Relaxed structures from a DFT study of N2H4 adsorbed on chlorinated monoclinic HfO2(-111), with 2.3 terminal Cl and 6.9 bridging Cl per nm²

They can include metastable forms and reference structures, such as a clean host or a free molecule. Learned potentials proposed many of the starting structures, and made any amorphous part.

A slab (Cl24H4Hf36N2O60), relaxed in r2SCAN+rVV10 with the first 42 atoms held:
126
Lattice="11.8704 0 0 -4.9449 11.0328 0 0 0 28" pbc="T T F"
Cl 4.511 2.11 5
Cl -1.092 5.788 5.001
Cl 5.171 9.465 5
Cl -0.351 2.509 5.469
Cl 5.913 6.187 5.468
Cl 0.31 9.863 5.469
Cl 7.944 3.608 5.684
Cl 2.34 7.286 5.684
Cl -3.265 10.963 5.684
Cl 7.888 0.628 5.99
Cl 2.283 4.305 5.99
Cl -3.322 7.982 5.99
O 10.39 0.469 7.192
Hf 9.594 2.335 7.177
O 4.785 4.146 7.191
Hf 3.989 6.012 7.177
O -0.821 7.824 7.192
Hf -1.616 9.69 7.177
Hf 3.752 2.41 7.281
Hf -1.853 6.087 7.281
Hf 4.412 9.765 7.281
O 4.139 0.48 7.472
O -1.466 4.158 7.473
O 4.799 7.835 7.473
Hf 6.124 0.074 7.667
Hf 0.519 3.752 7.667
Hf 6.784 7.429 7.666
O 1.78 2.051 7.759
O 8.045 5.729 7.76
O 2.44 9.406 7.759
Hf 0.452 0.42 7.875
Hf 6.717 4.098 7.874
Hf 1.112 7.775 7.874
O 5.896 2.092 8.122
O 0.29 5.77 8.122
O 6.556 9.447 8.122
O -0.585 2.196 8.509
O 5.681 5.873 8.509
O 0.076 9.551 8.509
O 8.383 2.891 8.671
O 2.777 6.569 8.671
O -2.828 10.246 8.671
O 3.762 2.919 9.391
O -1.842 6.601 9.386
O 4.423 10.28 9.373
O 1.028 3.866 9.746
O 7.28 7.543 9.742
O 6.618 0.194 9.752
O 0.23 0.293 9.986
O 6.492 3.971 9.981
O 0.886 7.644 9.992
Hf 5.444 2.031 10.274
Hf -0.16 5.715 10.285
Hf 6.101 9.382 10.27
O -1.403 4.089 10.432
O 4.845 7.762 10.442
O 4.195 0.41 10.457
Hf -0.269 2.315 10.627
Hf 8.538 3.498 10.647
Hf 5.987 5.993 10.622
Hf 2.918 7.152 10.664
Hf 0.374 9.686 10.669
Hf -2.68 10.84 10.678
O 9.677 1.697 10.836
O 4.063 5.362 10.831
O -1.54 9.046 10.854
Hf 8.433 0.063 10.955
Hf 2.82 3.731 10.981
Hf -2.78 7.414 10.969
O 1.76 1.818 11.302
O 8.019 5.508 11.282
O 2.404 9.182 11.282
O 7.253 1.931 11.478
O 1.632 5.573 11.522
O -3.974 9.266 11.485
O 4.495 2.819 11.889
O -1.107 6.516 11.888
O 5.145 10.175 11.864
O -0.11 2.924 12.641
O 6.14 6.586 12.638
O 8.884 3.626 12.728
O 3.233 7.251 12.747
O 0.492 10.232 12.732
O -2.357 10.944 12.772
O 7.996 0.015 13.102
O -3.216 7.371 13.128
O 2.386 3.656 13.158
O 0.17 0.074 13.441
Hf 1.552 1.66 13.422
Hf 7.816 5.373 13.405
Hf 2.184 9.044 13.387
Hf 7.773 2.047 13.496
O 6.488 3.757 13.462
O 0.866 7.403 13.517
Hf -3.495 9.393 13.527
Hf 2.128 5.688 13.567
O 9.736 1.637 13.806
O 4.112 5.272 13.82
O -1.523 8.994 13.944
Hf 4.519 3.344 13.958
Hf -1.109 7.063 14.002
Hf 5.137 10.723 13.956
Hf -1.345 3.467 14.132
Hf 4.891 7.12 14.128
O 4.086 8.983 14.12
O 3.453 1.613 14.215
O -2.151 5.333 14.159
Hf -0.707 10.786 14.385
Cl 6.089 1.455 15.124
Cl 6.596 8.782 15.187
Cl 0.392 5.145 15.266
Cl 0.296 2.191 15.608
Cl 6.595 5.842 15.594
Cl 1.152 9.464 15.625
Cl -2.959 10.605 15.728
Cl 8.599 3.261 15.801
Cl 3.035 6.854 15.846
Cl 4.483 11.019 16.286
Cl 3.974 3.609 16.351
Cl -1.7 7.36 16.36
N 4.297 0.298 16.933
H 3.649 1.082 17
H -1.131 10.543 17.359
H 6.204 0.128 17.529
H 5.561 1.609 17.745
N 5.373 0.617 17.853

A slab (Cl24H4Hf36N2O60), relaxed in r2SCAN+rVV10 with the first 42 atoms held:
126
Lattice="11.8704 0 0 -4.9449 11.0328 0 0 0 28" pbc="T T F"
Cl 4.511 2.11 5
Cl -1.092 5.788 5.001
Cl 5.171 9.465 5
Cl -0.351 2.509 5.469
Cl 5.913 6.187 5.468
Cl 0.31 9.863 5.469
Cl 7.944 3.608 5.684
Cl 2.34 7.286 5.684
Cl -3.265 10.963 5.684
Cl 7.888 0.628 5.99
Cl 2.283 4.305 5.99
Cl -3.322 7.982 5.99
O 10.39 0.469 7.192
Hf 9.594 2.335 7.177
O 4.785 4.146 7.191
Hf 3.989 6.012 7.177
O -0.821 7.824 7.192
Hf -1.616 9.69 7.177
Hf 3.752 2.41 7.281
Hf -1.853 6.087 7.281
Hf 4.412 9.765 7.281
O 4.139 0.48 7.472
O -1.466 4.158 7.473
O 4.799 7.835 7.473
Hf 6.124 0.074 7.667
Hf 0.519 3.752 7.667
Hf 6.784 7.429 7.666
O 1.78 2.051 7.759
O 8.045 5.729 7.76
O 2.44 9.406 7.759
Hf 0.452 0.42 7.875
Hf 6.717 4.098 7.874
Hf 1.112 7.775 7.874
O 5.896 2.092 8.122
O 0.29 5.77 8.122
O 6.556 9.447 8.122
O -0.585 2.196 8.509
O 5.681 5.873 8.509
O 0.076 9.551 8.509
O 8.383 2.891 8.671
O 2.777 6.569 8.671
O -2.828 10.246 8.671
O 3.761 2.918 9.391
O -1.841 6.6 9.385
O 4.422 10.283 9.371
O 1.029 3.865 9.746
O 7.279 7.542 9.74
O 6.617 0.195 9.752
O 0.231 0.294 9.986
O 6.493 3.971 9.981
O 0.886 7.644 9.993
Hf 5.444 2.033 10.275
Hf -0.158 5.714 10.284
Hf 6.099 9.383 10.269
O -1.403 4.09 10.435
O 4.844 7.762 10.44
O 4.196 0.41 10.46
Hf -0.266 2.314 10.629
Hf 8.539 3.497 10.647
Hf 5.987 5.992 10.62
Hf 2.918 7.152 10.663
Hf 0.373 9.688 10.673
Hf -2.68 10.841 10.679
O 9.678 1.697 10.834
O 4.063 5.363 10.827
O -1.541 9.046 10.858
Hf 8.433 0.065 10.954
Hf 2.822 3.73 10.983
Hf -2.782 7.414 10.966
O 1.764 1.817 11.305
O 8.021 5.508 11.281
O 2.404 9.185 11.279
O 7.252 1.929 11.481
O 1.633 5.572 11.524
O -3.977 9.265 11.481
O 4.497 2.826 11.887
O -1.102 6.52 11.887
O 5.14 10.173 11.861
O -0.106 2.921 12.638
O 6.145 6.588 12.636
O 8.879 3.623 12.727
O 3.232 7.254 12.746
O 0.489 10.225 12.744
O -2.358 10.935 12.769
O 7.993 0.017 13.107
O -3.21 7.374 13.122
O 2.387 3.652 13.162
O 0.164 0.077 13.427
Hf 1.558 1.654 13.427
Hf 7.815 5.372 13.403
Hf 2.188 9.045 13.383
Hf 7.772 2.047 13.501
O 6.489 3.755 13.461
O 0.867 7.408 13.52
Hf -3.498 9.395 13.521
Hf 2.129 5.687 13.568
O 9.734 1.638 13.803
O 4.115 5.276 13.802
Hf 4.519 3.349 13.96
Hf -1.109 7.062 13.991
O -1.531 8.995 13.985
Hf 5.139 10.726 13.956
Hf -1.343 3.468 14.126
O -2.149 5.333 14.142
Hf 4.892 7.121 14.124
O 4.091 8.985 14.121
O 3.48 1.601 14.194
Hf -0.704 10.776 14.416
Cl 6.105 1.487 15.174
Cl 6.606 8.771 15.183
Cl 0.387 5.159 15.264
Cl 0.292 2.212 15.604
Cl 6.583 5.829 15.592
Cl 1.202 9.475 15.631
Cl -2.993 10.664 15.7
Cl 8.615 3.272 15.801
Cl 3.044 6.849 15.845
Cl 3.896 3.611 16.324
Cl 4.533 11.024 16.29
Cl -1.737 7.32 16.361
N 4.355 0.227 16.903
H 3.781 1.054 17.076
H 5.288 0.525 17.176
H -1.877 9.964 17.708
H -0.351 9.483 17.76
N -0.943 10.293 17.934

A slab (Cl24H4Hf36N2O60), relaxed in r2SCAN+rVV10 with the first 42 atoms held:
126
Lattice="11.8704 0 0 -4.9449 11.0328 0 0 0 28" pbc="T T F"
Cl 4.511 2.11 5
Cl -1.092 5.788 5.001
Cl 5.171 9.465 5
Cl -0.351 2.509 5.469
Cl 5.913 6.187 5.468
Cl 0.31 9.863 5.469
Cl 7.944 3.608 5.684
Cl 2.34 7.286 5.684
Cl -3.265 10.963 5.684
Cl 7.888 0.628 5.99
Cl 2.283 4.305 5.99
Cl -3.322 7.982 5.99
O 10.39 0.469 7.192
Hf 9.594 2.335 7.177
O 4.785 4.146 7.191
Hf 3.989 6.012 7.177
O -0.821 7.824 7.192
Hf -1.616 9.69 7.177
Hf 3.752 2.41 7.281
Hf -1.853 6.087 7.281
Hf 4.412 9.765 7.281
O 4.139 0.48 7.472
O -1.466 4.158 7.473
O 4.799 7.835 7.473
Hf 6.124 0.074 7.667
Hf 0.519 3.752 7.667
Hf 6.784 7.429 7.666
O 1.78 2.051 7.759
O 8.045 5.729 7.76
O 2.44 9.406 7.759
Hf 0.452 0.42 7.875
Hf 6.717 4.098 7.874
Hf 1.112 7.775 7.874
O 5.896 2.092 8.122
O 0.29 5.77 8.122
O 6.556 9.447 8.122
O -0.585 2.196 8.509
O 5.681 5.873 8.509
O 0.076 9.551 8.509
O 8.383 2.891 8.671
O 2.777 6.569 8.671
O -2.828 10.246 8.671
O 3.762 2.917 9.391
O -1.84 6.599 9.386
O 4.422 10.286 9.371
O 1.028 3.864 9.746
O 7.281 7.541 9.74
O 6.617 0.199 9.752
O 0.231 0.295 9.985
O 6.493 3.969 9.982
O 0.885 7.642 9.993
Hf 5.446 2.032 10.276
Hf -0.158 5.712 10.284
Hf 6.098 9.385 10.268
O -1.404 4.089 10.44
O 4.846 7.763 10.439
O 4.195 0.41 10.456
Hf -0.266 2.314 10.63
Hf 5.989 5.992 10.618
Hf 8.537 3.492 10.653
Hf 2.92 7.151 10.658
Hf 0.371 9.688 10.67
Hf -2.68 10.842 10.679
O 9.678 1.698 10.835
O 4.065 5.361 10.821
O -1.541 9.045 10.858
Hf 8.431 0.07 10.955
Hf 2.822 3.729 10.982
Hf -2.781 7.412 10.966
O 1.762 1.818 11.306
O 8.023 5.504 11.282
O 2.407 9.187 11.265
O 7.25 1.929 11.495
O 1.635 5.569 11.521
O -3.976 9.266 11.479
O 4.495 2.822 11.89
O -1.104 6.514 11.888
O 5.139 10.179 11.858
O -0.11 2.919 12.644
O 6.152 6.587 12.632
O 8.871 3.62 12.74
O 3.234 7.253 12.736
O 0.491 10.229 12.736
O -2.352 10.942 12.77
O 7.989 0.018 13.111
O -3.207 7.372 13.124
O 2.385 3.65 13.162
O 0.165 0.079 13.42
Hf 1.558 1.654 13.43
Hf 7.817 5.372 13.404
Hf 2.197 9.043 13.364
Hf 7.758 2.041 13.529
O 6.486 3.747 13.477
O 0.869 7.403 13.507
Hf -3.494 9.395 13.517
Hf 2.132 5.686 13.563
O 9.727 1.638 13.809
O 4.12 5.277 13.776
Hf 4.515 3.349 13.958
Hf -1.102 7.062 13.991
O -1.522 8.995 13.967
Hf 5.143 10.726 13.953
Hf -1.348 3.468 14.13
Hf 4.896 7.12 14.116
O 4.101 8.983 14.102
O 3.476 1.603 14.22
O -2.155 5.339 14.167
Hf -0.7 10.775 14.411
Cl 6.079 1.492 15.236
Cl 6.608 8.769 15.175
Cl 0.391 5.153 15.258
Cl 0.289 2.205 15.609
Cl 6.591 5.833 15.591
Cl 1.25 9.463 15.595
Cl -2.996 10.648 15.686
Cl 8.618 3.262 15.816
Cl 3.049 6.856 15.831
Cl 3.879 3.713 16.302
Cl 4.535 11.011 16.289
Cl -1.647 7.386 16.379
N -0.573 10.932 16.953
H -0.847 9.989 17.236
H 0.4 10.998 17.239
H 3.726 1.729 17.421
H 2.699 0.546 17.836
N 3.679 0.806 17.854
